Relaxed structures from a DFT study of the reaction O-H* + (O)2Hf(NMe2)2* → (O)3Hf(NMe2)* + HNMe2 (later ligand exchange; following O-H* + Hf(NMe2)4 → O-Hf(NMe2)3* + HNMe2 and then O-H* + O-Hf(NMe2)3* → (O)2Hf(NMe2)2* + HNMe2; the grafted Hf is bonded to three O of the surface) on hydroxylated monoclinic HfO2(001), with 7.6 bridging OH per nm²

They can include metastable forms and reference structures, such as a clean host or a free molecule. Learned potentials proposed many of the starting structures, and made any amorphous part.

A slab (C4H26Hf33N2O72), relaxed in r2SCAN+rVV10 with the first 36 atoms held:
137
Lattice="10.179 0 0 0 10.3684 0 0 0 27.5" pbc="T T F"
H 3.292 1.962 6
H 8.381 1.962 6.001
H 3.289 7.146 6
H 8.379 7.145 6
O 3.831 1.323 6.473
O 8.92 1.324 6.473
O 3.829 6.508 6.472
O 8.919 6.507 6.472
H 0.565 0.193 6.641
H 5.654 0.192 6.641
H 0.564 5.377 6.64
H 5.653 5.374 6.643
O 4.339 3.886 6.775
O 9.429 3.885 6.775
O 4.34 9.07 6.774
O 9.429 9.07 6.774
O 1.188 0.791 7.1
O 6.277 0.791 7.099
O 1.187 5.975 7.099
O 6.276 5.973 7.1
Hf 2.993 4.966 7.691
Hf 8.083 4.966 7.691
Hf 2.994 10.15 7.691
Hf 8.083 10.15 7.691
Hf 5.069 2.406 7.925
Hf 10.158 2.406 7.924
Hf 5.069 7.59 7.924
Hf 10.158 7.59 7.924
O 1.733 3.438 8.218
O 6.823 3.437 8.218
O 1.733 8.621 8.218
O 6.823 8.621 8.218
O 3.591 1.225 9.029
O 8.681 1.225 9.029
O 3.592 6.409 9.028
O 8.681 6.409 9.028
O 4.036 3.886 9.308
O 9.121 3.884 9.307
O 4.032 9.071 9.318
O 9.128 9.075 9.307
O 5.907 1.633 9.829
O 0.811 1.652 9.849
O 0.808 6.839 9.839
O 5.91 6.819 9.822
Hf 2.47 2.769 10.203
Hf 7.55 2.767 10.199
Hf 2.456 7.964 10.212
Hf 7.555 7.956 10.193
Hf 4.696 5.409 10.649
Hf 9.791 5.394 10.644
Hf 4.691 0.219 10.66
Hf 9.805 0.21 10.666
O 1.311 4.266 10.924
O 6.373 4.246 10.95
O 6.373 9.431 10.951
O 1.317 9.463 10.954
O 3.122 1.324 11.618
O 8.221 1.327 11.609
O 3.126 6.513 11.593
O 8.219 6.504 11.582
O 8.708 9.013 11.846
O 3.629 3.823 11.873
O 8.7 3.839 11.864
O 3.627 9.039 11.901
O 5.463 0.925 12.52
O 0.357 6.056 12.521
O 5.458 6.116 12.507
O 0.341 0.87 12.583
Hf 2.062 4.943 12.8
Hf 7.134 4.961 12.802
Hf 7.141 10.134 12.799
Hf 2.082 10.139 12.876
Hf 9.39 7.571 13.238
Hf 4.266 2.374 13.29
Hf 9.356 2.403 13.267
Hf 4.288 7.601 13.292
O 0.853 3.49 13.585
O 0.908 8.635 13.569
O 5.921 3.522 13.66
O 5.946 8.733 13.657
O 7.812 6.469 14.14
O 2.719 1.303 14.219
O 7.751 1.274 14.211
O 2.704 6.463 14.154
O 3.164 3.941 14.413
O 8.24 3.962 14.415
O 8.308 9.119 14.367
O 3.194 9.153 14.518
O 5.023 6.876 15.188
O 10.084 6.946 15.25
O 5.039 1.698 15.324
O 9.993 1.835 15.268
Hf 1.632 2.745 15.503
Hf 6.744 2.811 15.506
Hf 1.684 7.941 15.514
Hf 6.757 7.957 15.532
Hf 8.874 0.147 15.709
Hf 3.756 5.388 15.739
Hf 8.818 5.428 15.77
Hf 3.743 0.236 16.057
O 0.495 9.647 16.144
O 0.453 4.417 16.331
O 5.6 4.433 16.311
O 5.432 9.274 16.501
H 1.114 10.362 16.51
O 2.121 1.211 16.703
H 1.105 5.078 16.653
H 6.226 5.111 16.67
O 2.419 6.443 16.703
O 7.417 6.443 16.688
O 7.51 1.317 16.854
O 2.946 3.764 16.857
O 7.95 9.124 16.891
O 8.021 3.831 16.963
O 2.752 8.973 17.065
H 8.66 3.204 17.313
H 3.306 8.278 17.43
H 2.82 3.676 17.802
H 4.973 2.825 17.914
Hf 6.568 10.246 17.872
N 4.575 0.758 18.187
C 4.647 2.13 18.685
H 3.661 2.458 19.047
H 4.128 9.253 19.108
H 2.864 0.097 19.266
H 8.726 0.74 19.279
C 3.951 10.322 19.253
H 5.33 2.206 19.547
N 7.111 9.841 19.793
C 8.425 0.034 20.066
H 9.204 9.628 20.118
H 4.364 0.227 20.23
H 5.758 8.444 20.579
C 6.722 8.896 20.814
H 7.457 8.084 20.911
H 8.439 0.598 21.009
H 6.634 9.377 21.799

A slab (C4H26Hf33N2O72), relaxed in r2SCAN+rVV10 with the first 36 atoms held:
137
Lattice="10.179 0 0 0 10.3684 0 0 0 27.5" pbc="T T F"
H 3.292 1.962 6
H 8.381 1.962 6.001
H 3.289 7.146 6
H 8.379 7.145 6
O 3.831 1.323 6.473
O 8.92 1.324 6.473
O 3.829 6.508 6.472
O 8.919 6.507 6.472
H 0.565 0.193 6.641
H 5.654 0.192 6.641
H 0.564 5.377 6.64
H 5.653 5.374 6.643
O 4.339 3.886 6.775
O 9.429 3.885 6.775
O 4.34 9.07 6.774
O 9.429 9.07 6.774
O 1.188 0.791 7.1
O 6.277 0.791 7.099
O 1.187 5.975 7.099
O 6.276 5.973 7.1
Hf 2.993 4.966 7.691
Hf 8.083 4.966 7.691
Hf 2.994 10.15 7.691
Hf 8.083 10.15 7.691
Hf 5.069 2.406 7.925
Hf 10.158 2.406 7.924
Hf 5.069 7.59 7.924
Hf 10.158 7.59 7.924
O 1.733 3.438 8.218
O 6.823 3.437 8.218
O 1.733 8.621 8.218
O 6.823 8.621 8.218
O 3.591 1.225 9.029
O 8.681 1.225 9.029
O 3.592 6.409 9.028
O 8.681 6.409 9.028
O 4.036 3.886 9.308
O 9.121 3.884 9.308
O 4.032 9.071 9.318
O 9.128 9.075 9.307
O 5.906 1.634 9.829
O 0.811 1.652 9.849
O 0.809 6.839 9.839
O 5.91 6.82 9.822
Hf 2.47 2.769 10.203
Hf 7.55 2.767 10.199
Hf 2.456 7.965 10.211
Hf 7.555 7.956 10.193
Hf 4.696 5.408 10.649
Hf 9.791 5.395 10.645
Hf 4.692 0.219 10.66
Hf 9.805 0.21 10.666
O 1.31 4.265 10.925
O 6.375 9.434 10.949
O 6.373 4.245 10.951
O 1.317 9.464 10.953
O 3.123 1.325 11.618
O 8.221 1.328 11.611
O 3.127 6.513 11.593
O 8.22 6.504 11.583
O 8.709 9.013 11.845
O 3.628 3.823 11.874
O 8.701 3.839 11.866
O 3.627 9.04 11.899
O 5.464 0.925 12.521
O 0.357 6.057 12.521
O 5.458 6.114 12.505
O 0.341 0.871 12.583
Hf 2.061 4.941 12.8
Hf 7.134 4.96 12.803
Hf 7.143 10.136 12.799
Hf 2.081 10.14 12.875
Hf 9.39 7.572 13.238
Hf 4.266 2.373 13.291
Hf 9.357 2.403 13.27
Hf 4.287 7.599 13.287
O 0.853 3.491 13.587
O 0.908 8.635 13.569
O 5.947 8.73 13.647
O 5.921 3.522 13.662
O 7.811 6.468 14.139
O 2.718 1.302 14.218
O 7.751 1.275 14.216
O 2.702 6.461 14.153
O 3.167 3.936 14.417
O 8.239 3.962 14.418
O 8.31 9.123 14.367
O 3.193 9.151 14.516
O 5.022 6.875 15.182
O 10.082 6.947 15.249
O 5.04 1.698 15.329
O 9.996 1.835 15.27
Hf 1.635 2.745 15.508
Hf 6.742 2.815 15.509
Hf 1.682 7.942 15.513
Hf 6.754 7.958 15.522
Hf 8.873 0.152 15.714
Hf 3.753 5.391 15.736
Hf 8.814 5.431 15.771
Hf 3.746 0.229 16.056
O 0.494 9.648 16.143
O 0.448 4.421 16.331
O 5.595 4.433 16.314
O 5.434 9.273 16.483
H 1.112 10.357 16.515
H 1.099 5.09 16.636
O 2.131 1.214 16.704
H 6.22 5.11 16.675
O 2.414 6.444 16.701
O 7.415 6.45 16.691
O 7.512 1.329 16.862
O 2.933 3.781 16.866
O 7.939 9.121 16.884
O 8.016 3.839 16.967
O 2.75 8.972 17.062
H 8.647 3.21 17.327
H 3.295 8.282 17.447
H 2.73 3.785 17.802
H 4.912 2.821 17.934
Hf 6.57 10.249 17.864
N 4.579 0.743 18.212
C 4.561 2.124 18.692
H 3.538 2.411 18.972
H 4.149 9.228 19.13
H 7.358 7.708 19.245
H 2.855 0.055 19.254
C 3.943 10.292 19.264
H 5.173 2.244 19.599
N 7.139 9.738 19.75
C 7.427 8.366 20.118
H 4.329 0.205 20.251
H 7.112 1.319 20.54
H 8.446 8.265 20.519
C 7.294 0.285 20.856
H 6.732 7.992 20.886
H 8.311 0.247 21.276
H 6.594 0.068 21.678

A slab (C2H19Hf33NO72), relaxed in r2SCAN+rVV10 with the first 36 atoms held:
127
Lattice="10.179 0 0 0 10.3684 0 0 0 27.5" pbc="T T F"
H 3.292 1.962 6
H 8.381 1.962 6.001
H 3.289 7.146 6
H 8.379 7.145 6
O 3.831 1.323 6.473
O 8.92 1.324 6.473
O 3.829 6.508 6.472
O 8.919 6.507 6.472
H 0.565 0.193 6.641
H 5.654 0.192 6.641
H 0.564 5.377 6.64
H 5.653 5.374 6.643
O 4.339 3.886 6.775
O 9.429 3.885 6.775
O 4.34 9.07 6.774
O 9.429 9.07 6.774
O 1.188 0.791 7.1
O 6.277 0.791 7.099
O 1.187 5.975 7.099
O 6.276 5.973 7.1
Hf 2.993 4.966 7.691
Hf 8.083 4.966 7.691
Hf 2.994 10.15 7.691
Hf 8.083 10.15 7.691
Hf 5.069 2.406 7.925
Hf 10.158 2.406 7.924
Hf 5.069 7.59 7.924
Hf 10.158 7.59 7.924
O 1.733 3.438 8.218
O 6.823 3.437 8.218
O 1.733 8.621 8.218
O 6.823 8.621 8.218
O 3.591 1.225 9.029
O 8.681 1.225 9.029
O 3.592 6.409 9.028
O 8.681 6.409 9.028
O 4.034 3.886 9.311
O 9.121 3.879 9.311
O 4.03 9.068 9.332
O 9.127 9.074 9.311
O 0.815 1.647 9.835
O 5.911 1.629 9.824
O 0.817 6.83 9.829
O 5.914 6.82 9.812
Hf 2.465 2.769 10.197
Hf 7.551 2.767 10.206
Hf 2.452 7.963 10.216
Hf 7.546 7.964 10.194
Hf 4.693 5.419 10.646
Hf 9.797 5.39 10.641
Hf 4.7 0.223 10.667
Hf 9.804 0.215 10.66
O 1.303 4.247 10.94
O 6.371 4.247 10.948
O 1.326 9.472 10.948
O 6.37 9.428 10.97
O 3.133 1.34 11.61
O 8.232 1.327 11.612
O 3.132 6.527 11.598
O 8.224 6.511 11.578
O 8.704 3.838 11.882
O 3.628 3.856 11.881
O 8.7 9.029 11.86
O 3.629 9.055 11.956
O 5.485 0.952 12.504
O 0.37 6.071 12.491
O 5.474 6.142 12.485
O 0.373 0.898 12.551
Hf 2.054 4.937 12.824
Hf 7.132 4.953 12.804
Hf 7.153 10.15 12.833
Hf 2.073 10.144 12.875
Hf 9.352 7.545 13.209
Hf 4.283 2.413 13.256
Hf 9.375 2.384 13.29
Hf 4.296 7.577 13.308
O 0.875 8.648 13.528
O 0.846 3.519 13.642
O 5.942 3.539 13.654
O 5.93 8.764 13.683
O 7.785 6.453 14.139
O 2.754 1.301 14.192
O 7.805 1.264 14.223
O 2.71 6.438 14.155
O 8.255 3.939 14.444
O 8.329 9.091 14.42
O 3.174 3.941 14.472
O 3.139 9.137 14.644
O 10.096 6.824 15.135
O 5.095 1.687 15.188
O 5.065 6.831 15.165
O 10.088 1.755 15.26
Hf 6.8 2.785 15.507
Hf 1.535 7.966 15.47
Hf 6.75 7.967 15.545
Hf 1.665 2.767 15.557
Hf 9.034 0.049 15.806
Hf 8.8 5.412 15.783
Hf 3.706 5.485 15.803
Hf 3.834 0.33 15.889
O 5.518 4.342 16.328
O 0.509 9.45 16.27
O 0.426 4.363 16.39
O 5.359 9.294 16.458
O 2.383 1.329 16.729
O 7.461 6.479 16.696
O 2.544 6.791 16.727
O 7.579 1.324 16.849
H 6.127 4.936 16.809
O 7.969 3.851 17
O 2.845 3.964 17.046
H 0.998 4.811 17.032
O 7.872 9.132 16.955
H 8.562 3.213 17.405
H 3.468 3.361 17.461
Hf 6.507 10.3 17.831
O 4.701 0.954 17.87
H 3.989 1.265 18.432
H 7.666 7.917 19.451
N 6.885 9.837 19.773
C 7.442 8.597 20.276
H 6.206 1.356 20.421
C 6.603 0.419 20.83
H 8.375 8.776 20.829
H 6.747 8.09 20.96
H 7.508 0.671 21.402
H 5.859 0.032 21.542

A slab (C2H19Hf33NO72), relaxed in r2SCAN+rVV10 with the first 36 atoms held:
127
Lattice="10.179 0 0 0 10.3684 0 0 0 27.5" pbc="T T F"
H 3.292 1.962 6
H 8.381 1.962 6.001
H 3.289 7.146 6
H 8.379 7.145 6
O 3.831 1.323 6.473
O 8.92 1.324 6.473
O 3.829 6.508 6.472
O 8.919 6.507 6.472
H 0.565 0.193 6.641
H 5.654 0.192 6.641
H 0.564 5.377 6.64
H 5.653 5.374 6.643
O 4.339 3.886 6.775
O 9.429 3.885 6.775
O 4.34 9.07 6.774
O 9.429 9.07 6.774
O 1.188 0.791 7.1
O 6.277 0.791 7.099
O 1.187 5.975 7.099
O 6.276 5.973 7.1
Hf 2.993 4.966 7.691
Hf 8.083 4.966 7.691
Hf 2.994 10.15 7.691
Hf 8.083 10.15 7.691
Hf 5.069 2.406 7.925
Hf 10.158 2.406 7.924
Hf 5.069 7.59 7.924
Hf 10.158 7.59 7.924
O 1.733 3.438 8.218
O 6.823 3.437 8.218
O 1.733 8.621 8.218
O 6.823 8.621 8.218
O 3.591 1.225 9.029
O 8.681 1.225 9.029
O 3.592 6.409 9.028
O 8.681 6.409 9.028
O 4.036 3.886 9.307
O 9.12 3.882 9.313
O 4.027 9.065 9.334
O 9.128 9.074 9.312
O 0.815 1.647 9.836
O 5.915 1.623 9.817
O 0.814 6.832 9.836
O 5.917 6.815 9.805
Hf 2.466 2.772 10.196
Hf 7.549 2.766 10.204
Hf 2.45 7.964 10.224
Hf 7.548 7.96 10.19
Hf 4.694 5.42 10.645
Hf 9.792 5.393 10.647
Hf 4.697 0.222 10.66
Hf 9.811 0.213 10.664
O 1.296 4.249 10.942
O 6.37 4.246 10.948
O 6.363 9.414 10.971
O 1.329 9.468 10.961
O 3.135 1.336 11.601
O 8.234 1.328 11.611
O 3.128 6.526 11.607
O 8.226 6.517 11.578
O 8.701 3.842 11.883
O 3.623 3.86 11.863
O 8.701 9.028 11.859
O 3.631 9.057 11.97
O 5.497 0.959 12.478
O 0.361 6.068 12.516
O 5.481 6.157 12.475
O 0.372 0.891 12.557
Hf 2.052 4.937 12.817
Hf 7.134 4.959 12.807
Hf 7.139 10.135 12.82
Hf 2.086 10.152 12.898
Hf 4.292 2.41 13.237
Hf 9.353 7.561 13.218
Hf 9.366 2.382 13.279
Hf 4.301 7.576 13.321
O 0.846 3.501 13.628
O 0.879 8.654 13.554
O 5.936 3.569 13.657
O 5.919 8.765 13.703
O 7.809 6.443 14.142
O 7.792 1.247 14.218
O 2.756 1.336 14.172
O 2.684 6.455 14.174
O 3.17 3.964 14.436
O 8.311 9.087 14.409
O 8.253 3.927 14.451
O 3.138 9.141 14.677
O 5.1 1.709 15.113
O 5.061 6.782 15.154
O 10.082 6.9 15.198
O 10.066 1.745 15.25
Hf 1.611 7.901 15.448
Hf 1.668 2.712 15.51
Hf 6.778 2.808 15.528
Hf 6.74 7.957 15.577
Hf 8.9 0.108 15.77
Hf 3.727 5.416 15.813
Hf 8.816 5.408 15.784
Hf 3.934 0.36 15.994
O 0.47 4.37 16.33
O 0.573 9.559 16.308
O 5.54 4.357 16.361
O 5.329 9.198 16.487
H 1.212 10.341 16.521
O 2.197 1.114 16.647
O 7.466 6.462 16.699
O 2.54 6.711 16.737
O 7.573 1.334 16.813
H 6.155 4.966 16.819
O 7.857 9.17 16.931
O 2.899 3.779 16.974
O 7.998 3.862 17.006
H 1.032 4.802 16.99
H 8.567 3.214 17.427
H 3.44 3.194 17.521
O 4.777 1.032 17.689
Hf 6.399 10.342 17.864
H 8.346 8.679 19.508
N 6.648 9.879 19.827
C 7.713 9.026 20.327
H 4.973 0.585 20.506
H 7.307 8.141 20.836
C 5.768 10.316 20.897
H 8.346 9.558 21.051
H 5.301 9.461 21.405
H 6.318 0.518 21.659

A slab (C2H19Hf33NO72), relaxed in r2SCAN+rVV10 with the first 36 atoms held:
127
Lattice="10.179 0 0 0 10.3684 0 0 0 27.5" pbc="T T F"
H 3.292 1.962 6
H 8.381 1.962 6.001
H 3.289 7.146 6
H 8.379 7.145 6
O 3.831 1.323 6.473
O 8.92 1.324 6.473
O 3.829 6.508 6.472
O 8.919 6.507 6.472
H 0.565 0.193 6.641
H 5.654 0.192 6.641
H 0.564 5.377 6.64
H 5.653 5.374 6.643
O 4.339 3.886 6.775
O 9.429 3.885 6.775
O 4.34 9.07 6.774
O 9.429 9.07 6.774
O 1.188 0.791 7.1
O 6.277 0.791 7.099
O 1.187 5.975 7.099
O 6.276 5.973 7.1
Hf 2.993 4.966 7.691
Hf 8.083 4.966 7.691
Hf 2.994 10.15 7.691
Hf 8.083 10.15 7.691
Hf 5.069 2.406 7.925
Hf 10.158 2.406 7.924
Hf 5.069 7.59 7.924
Hf 10.158 7.59 7.924
O 1.733 3.438 8.218
O 6.823 3.437 8.218
O 1.733 8.621 8.218
O 6.823 8.621 8.218
O 3.591 1.225 9.029
O 8.681 1.225 9.029
O 3.592 6.409 9.028
O 8.681 6.409 9.028
O 4.036 3.886 9.307
O 9.12 3.882 9.313
O 4.027 9.065 9.334
O 9.129 9.074 9.312
O 0.816 1.647 9.836
O 5.915 1.623 9.817
O 0.814 6.832 9.836
O 5.917 6.815 9.805
Hf 2.466 2.772 10.196
Hf 7.55 2.766 10.204
Hf 2.45 7.964 10.223
Hf 7.548 7.959 10.19
Hf 4.694 5.42 10.645
Hf 9.792 5.392 10.646
Hf 4.697 0.221 10.659
Hf 9.811 0.213 10.664
O 1.296 4.249 10.942
O 6.37 4.245 10.948
O 6.364 9.414 10.971
O 1.329 9.468 10.961
O 3.136 1.336 11.601
O 8.234 1.327 11.611
O 3.128 6.526 11.607
O 8.227 6.516 11.578
O 8.701 3.841 11.883
O 3.623 3.86 11.863
O 8.701 9.028 11.859
O 3.631 9.057 11.97
O 5.498 0.959 12.478
O 0.361 6.068 12.517
O 5.481 6.157 12.475
O 0.373 0.891 12.557
Hf 2.052 4.937 12.817
Hf 7.134 4.958 12.807
Hf 7.14 10.134 12.82
Hf 2.086 10.151 12.898
Hf 4.293 2.409 13.236
Hf 9.354 7.561 13.218
Hf 9.366 2.381 13.279
Hf 4.301 7.576 13.321
O 0.846 3.5 13.628
O 0.88 8.654 13.554
O 5.935 3.569 13.658
O 5.919 8.765 13.704
O 7.81 6.443 14.143
O 7.793 1.247 14.218
O 2.757 1.336 14.172
O 2.685 6.455 14.174
O 3.17 3.963 14.437
O 8.311 9.086 14.41
O 8.253 3.926 14.451
O 3.139 9.141 14.677
O 5.101 1.708 15.111
O 5.061 6.781 15.154
O 10.082 6.899 15.199
O 10.067 1.744 15.252
Hf 1.611 7.9 15.449
Hf 1.668 2.712 15.51
Hf 6.778 2.806 15.53
Hf 6.741 7.956 15.576
Hf 8.9 0.108 15.771
Hf 3.727 5.415 15.813
Hf 8.817 5.407 15.784
Hf 3.935 0.36 15.993
O 0.471 4.37 16.33
O 0.574 9.558 16.308
O 5.541 4.358 16.361
O 5.329 9.197 16.489
H 1.213 10.34 16.521
O 2.199 1.114 16.648
O 7.467 6.46 16.699
O 2.54 6.709 16.737
O 7.573 1.332 16.813
H 6.157 4.97 16.814
O 7.857 9.168 16.931
O 2.901 3.778 16.975
O 8 3.861 17.007
H 1.034 4.808 16.987
H 8.574 3.214 17.424
H 3.445 3.191 17.516
O 4.782 1.037 17.684
Hf 6.398 10.337 17.863
H 8.232 8.536 19.494
N 6.643 9.875 19.827
C 7.638 8.937 20.319
H 5.067 0.715 20.515
H 7.165 8.09 20.836
C 5.815 0.021 20.904
H 8.322 9.416 21.035
H 5.287 9.578 21.425
H 6.418 0.552 21.653

A slab (C2H19Hf33NO72), relaxed in r2SCAN+rVV10 with the first 36 atoms held:
127
Lattice="10.179 0 0 0 10.3684 0 0 0 27.5" pbc="T T F"
H 3.292 1.962 6
H 8.381 1.962 6.001
H 3.289 7.146 6
H 8.379 7.145 6
O 3.831 1.323 6.473
O 8.92 1.324 6.473
O 3.829 6.508 6.472
O 8.919 6.507 6.472
H 0.565 0.193 6.641
H 5.654 0.192 6.641
H 0.564 5.377 6.64
H 5.653 5.374 6.643
O 4.339 3.886 6.775
O 9.429 3.885 6.775
O 4.34 9.07 6.774
O 9.429 9.07 6.774
O 1.188 0.791 7.1
O 6.277 0.791 7.099
O 1.187 5.975 7.099
O 6.276 5.973 7.1
Hf 2.993 4.966 7.691
Hf 8.083 4.966 7.691
Hf 2.994 10.15 7.691
Hf 8.083 10.15 7.691
Hf 5.069 2.406 7.925
Hf 10.158 2.406 7.924
Hf 5.069 7.59 7.924
Hf 10.158 7.59 7.924
O 1.733 3.438 8.218
O 6.823 3.437 8.218
O 1.733 8.621 8.218
O 6.823 8.621 8.218
O 3.591 1.225 9.029
O 8.681 1.225 9.029
O 3.592 6.409 9.028
O 8.681 6.409 9.028
O 4.036 3.886 9.307
O 9.12 3.882 9.313
O 4.027 9.065 9.334
O 9.128 9.074 9.312
O 0.816 1.647 9.836
O 5.915 1.623 9.817
O 0.814 6.832 9.836
O 5.917 6.815 9.805
Hf 2.466 2.772 10.196
Hf 7.549 2.766 10.204
Hf 2.45 7.964 10.224
Hf 7.548 7.96 10.19
Hf 4.694 5.42 10.645
Hf 9.792 5.393 10.647
Hf 4.697 0.222 10.66
Hf 9.811 0.214 10.664
O 1.296 4.249 10.942
O 6.369 4.246 10.948
O 6.363 9.414 10.971
O 1.328 9.468 10.961
O 3.135 1.336 11.601
O 8.234 1.328 11.612
O 3.128 6.526 11.607
O 8.226 6.517 11.579
O 8.701 3.842 11.883
O 3.623 3.861 11.863
O 8.701 9.028 11.859
O 3.631 9.057 11.97
O 5.498 0.959 12.477
O 0.361 6.068 12.516
O 5.481 6.157 12.475
O 0.372 0.892 12.557
Hf 2.052 4.937 12.817
Hf 7.134 4.959 12.807
Hf 7.139 10.135 12.82
Hf 2.086 10.152 12.898
Hf 4.292 2.41 13.237
Hf 9.353 7.561 13.218
Hf 9.366 2.382 13.279
Hf 4.301 7.576 13.321
O 0.846 3.501 13.628
O 0.879 8.654 13.554
O 5.935 3.57 13.657
O 5.919 8.766 13.704
O 7.809 6.443 14.142
O 7.793 1.247 14.218
O 2.756 1.336 14.172
O 2.684 6.455 14.174
O 3.17 3.964 14.436
O 8.311 9.087 14.41
O 8.253 3.927 14.451
O 3.138 9.141 14.677
O 5.1 1.708 15.112
O 5.061 6.782 15.154
O 10.082 6.9 15.198
O 10.067 1.745 15.251
Hf 1.611 7.901 15.448
Hf 1.668 2.711 15.51
Hf 6.778 2.807 15.529
Hf 6.741 7.957 15.577
Hf 8.899 0.108 15.771
Hf 3.726 5.416 15.813
Hf 8.816 5.408 15.785
Hf 3.935 0.359 15.993
O 0.47 4.37 16.33
O 0.573 9.559 16.308
O 5.54 4.356 16.361
O 5.329 9.198 16.489
H 1.213 10.341 16.521
O 2.198 1.113 16.648
O 7.467 6.462 16.699
O 2.541 6.711 16.737
O 7.573 1.334 16.813
H 6.155 4.965 16.82
O 7.857 9.17 16.931
O 2.899 3.779 16.975
O 7.998 3.862 17.006
H 1.032 4.801 16.991
H 8.568 3.214 17.428
H 3.441 3.194 17.52
O 4.778 1.033 17.687
Hf 6.398 10.341 17.864
H 8.367 8.719 19.513
N 6.643 9.883 19.829
C 7.722 9.048 20.33
H 4.939 0.545 20.502
H 7.331 8.15 20.83
C 5.751 10.299 20.897
H 8.339 9.587 21.062
H 5.306 9.433 21.405
H 6.283 0.517 21.658
